Relaxed surfaces of AlNaS2 (P-4m2)

Miller indices refer to the conventional cell with roughly a = 3.7 Å, c = 6.6 Å. A slab's termination, or an adsorbate's site, needn't be the most stable one. Unless it was free, the lattice is the bulk crystal's, which may come from another functional.

A (001) slab (6 Al, 6 Na and 12 S atoms), relaxed in r2SCAN+rVV10:
24
Lattice="5.2497 0 0 0 5.2497 0 0 0 34.4306" pbc="T T F"
Na 3.847 4.679 8.349
S 3.843 2.053 9.426
S 1.219 4.68 9.427
Al 5.212 0.798 10.774
Al 2.487 3.322 10.772
S 3.843 4.686 12.024
S 1.216 2.07 12.155
Na 2.239 0.405 14.001
Na 4.794 3.11 14.022
S 3.992 1.3 15.89
S 1.364 3.923 15.897
Al 0.069 0.004 17.216
Al 2.694 2.621 17.215
S 1.367 1.325 18.54
S 3.988 3.951 18.534
Na 4.864 2.219 20.43
Na 2.169 4.765 20.408
S 3.841 0.555 22.276
S 1.218 3.189 22.406
Al 2.587 1.827 23.657
Al 5.112 4.553 23.659
S 1.218 0.572 25.004
S 3.844 3.194 25.004
Na 1.222 3.195 26.082

A (111) slab (12 Al, 12 Na and 24 S atoms), relaxed in r2SCAN+rVV10 with the first 18 atoms held:
48
Lattice="7.5173 0 0 -3.6662 9.8386 0 0 0 29.435" pbc="T T F"
Al 3.851 4.236 12.282
Al 2.018 9.156 12.282
S 1.792 4.869 13.01
S -0.041 9.789 13.01
Na 0.093 2.836 13.5
Na -1.741 7.755 13.5
S 4.994 3.261 13.989
S 3.161 8.181 13.989
Al 3.851 1.435 14.717
Al 2.018 6.354 14.717
S 1.792 2.068 15.446
S -0.041 6.988 15.446
Na 0.093 0.034 15.935
Na -1.741 4.954 15.935
S 4.994 0.46 16.425
S 3.161 5.38 16.425
Al 2.018 3.553 17.153
Al 0.185 8.472 17.153
Na 0.783 7.602 7.815
S 2.921 5.866 7.954
S 5.233 0.63 8.18
Na 2.046 3.411 8.217
S -0.5 3.772 8.905
S -2.508 8.6 9.01
Al 3.031 9.474 9.471
Al 5.584 2.363 9.619
Al 3.928 6.686 9.661
S 3.573 2.86 10.521
S 1.88 7.758 10.54
Na 2.283 0.524 10.718
Na 0.246 5.445 10.768
S 6.862 1.037 11.333
S 5.065 5.963 11.495
S 0.015 4.118 17.981
S -1.853 8.906 18.136
Na 5.785 1.952 18.583
S 3.117 2.6 18.888
S 1.256 7.609 18.885
Na 3.817 6.415 18.983
Al 0.586 5.437 19.749
Al 1.855 0.94 19.803
Al -0.731 8.053 19.997
S -0.185 1.017 20.479
S -1.439 6.042 20.592
S 2.212 5.561 21.18
Na 4.116 3.74 21.271
S -0.451 9.768 21.321
Na 2.318 8.638 21.381

A (111) slab (18 Al, 18 Na and 36 S atoms), relaxed in r2SCAN+rVV10 with the first 18 atoms held:
72
Lattice="7.5173 0 0 -3.6662 9.8386 0 0 0 36.7424" pbc="T T F"
Na 0.093 0.034 15.935
Na -1.741 4.954 15.935
S 4.994 0.46 16.425
S 3.161 5.38 16.425
Al 2.018 3.553 17.153
Al 0.185 8.472 17.153
S -0.041 4.186 17.882
S -1.874 9.106 17.882
Na 5.777 2.153 18.371
Na 3.944 7.072 18.371
S 3.161 2.578 18.861
S 1.328 7.498 18.861
Al 2.018 0.752 19.589
Al 0.185 5.671 19.589
S -0.041 1.385 20.317
S -1.874 6.305 20.317
Na 3.944 4.271 20.807
Na 2.111 9.19 20.807
Na 0.607 7.58 7.844
Na 1.891 3.15 8.241
S 2.521 5.712 8.237
S 4.952 0.48 8.335
S -0.694 3.588 8.789
S -2.737 8.511 8.987
Al 2.859 9.418 9.612
Al 5.406 2.284 9.695
Al 3.731 6.629 9.766
Na 2.809 0.104 10.413
Na 0.441 5.272 10.474
S 3.396 2.757 10.596
S 1.762 7.753 10.761
S 6.727 1.014 11.385
S 5.073 5.819 11.39
Al 3.817 4.178 12.293
Al 1.952 9.168 12.53
S 1.781 4.953 12.962
S -0.12 9.805 13.077
Na 0.212 2.782 13.244
Na -1.703 7.599 13.3
S 5.049 3.19 13.948
S 3.234 8.139 14.053
Al 1.999 6.341 14.736
Al 3.817 1.461 14.758
S 1.754 2.115 15.423
S -0.055 7.006 15.43
S 1.326 4.715 21.321
S -0.509 9.678 21.317
Al 0.219 2.858 22.025
Al -1.655 7.84 21.97
S 5.63 3.435 22.693
S 3.801 8.338 22.783
Na 2.087 6.264 23.448
Na 3.967 1.4 23.456
S -0.523 6.9 23.675
S 1.318 1.936 23.793
Al -1.647 5.048 24.238
Al 0.252 0.024 24.459
S 5.768 0.55 25.32
S 3.888 5.468 25.366
Na 0.312 8.232 25.94
S -0.557 4.165 26.002
S -2.305 8.977 26.214
Na 2.023 3.113 26.262
Al 6.34 2.013 26.955
Al 3.954 7.302 27.091
Al 5.039 4.602 27.188
S 4.305 2.602 27.788
S 1.917 7.303 27.772
S 0.423 2.196 28.41
Na 2.376 0.435 28.506
S -2.184 6.27 28.565
Na 0.507 5.131 28.651

A (100) slab (8 Al, 8 Na and 16 S atoms), relaxed in r2SCAN+rVV10 with the first 12 atoms held:
32
Lattice="7.4243 0 0 3.7121 6.5369 0 0 0 29.6685" pbc="T T F"
Al 0 0 12.978
Al 3.712 0 12.978
S 5.568 5.223 12.978
S 9.28 5.223 12.978
S 3.712 1.314 14.834
S 7.424 1.314 14.834
Na 1.856 3.268 14.834
Na 5.568 3.268 14.834
Al 0 0 16.69
Al 3.712 0 16.69
S 5.568 5.223 16.69
S 9.28 5.223 16.69
Na 4.325 4.469 7.552
S 1.858 0.249 8.332
S 5.539 2.127 8.304
S 9.415 5.473 9.031
Al 4.048 0.596 9.202
Al 7.161 0.708 9.259
Na 5.582 3.423 10.897
Na 9.327 3.442 10.924
S 3.728 1.439 11.261
S 7.46 1.523 11.321
S 3.748 1.523 18.348
S 7.44 1.439 18.407
Na 5.615 3.442 18.744
Na 9.294 3.423 18.772
Al 3.449 0.708 20.409
Al 7.76 0.596 20.467
S 5.703 5.473 20.638
S 5.571 0.249 21.336
S 1.827 2.127 21.365
Na 8.037 4.469 22.116

A (112) slab (7 Al, 7 Na and 14 S atoms), relaxed in r2SCAN+rVV10:
28
Lattice="5.2497 0 0 0 8.3839 0 0 0 27.5002" pbc="T T F"
S 1.767 0.427 7.363
Na 2.756 2.894 7.378
S 1.163 5.083 7.788
Al 2.323 6.939 8.173
Na 0.051 1.013 9.368
S 4.039 6.982 9.596
Al 5.228 5.054 9.732
S 3.871 3.266 9.823
S 1.328 5.302 11.53
Al 2.593 3.423 11.702
Na 2.59 7.709 11.747
S 1.227 1.618 11.86
S 3.911 3.646 13.529
Al 5.228 1.809 13.75
Na 5.2 6.001 13.75
S 3.911 8.357 13.971
S 1.227 2.001 15.64
Al 2.593 0.196 15.798
Na 2.59 4.294 15.753
S 1.328 6.701 15.971
S 3.871 0.353 17.677
Al 5.228 6.949 17.768
S 4.039 5.021 17.905
Na 0.051 2.606 18.132
Al 2.323 5.064 19.328
S 1.163 6.919 19.713
Na 2.756 0.725 20.122
S 1.767 3.192 20.138
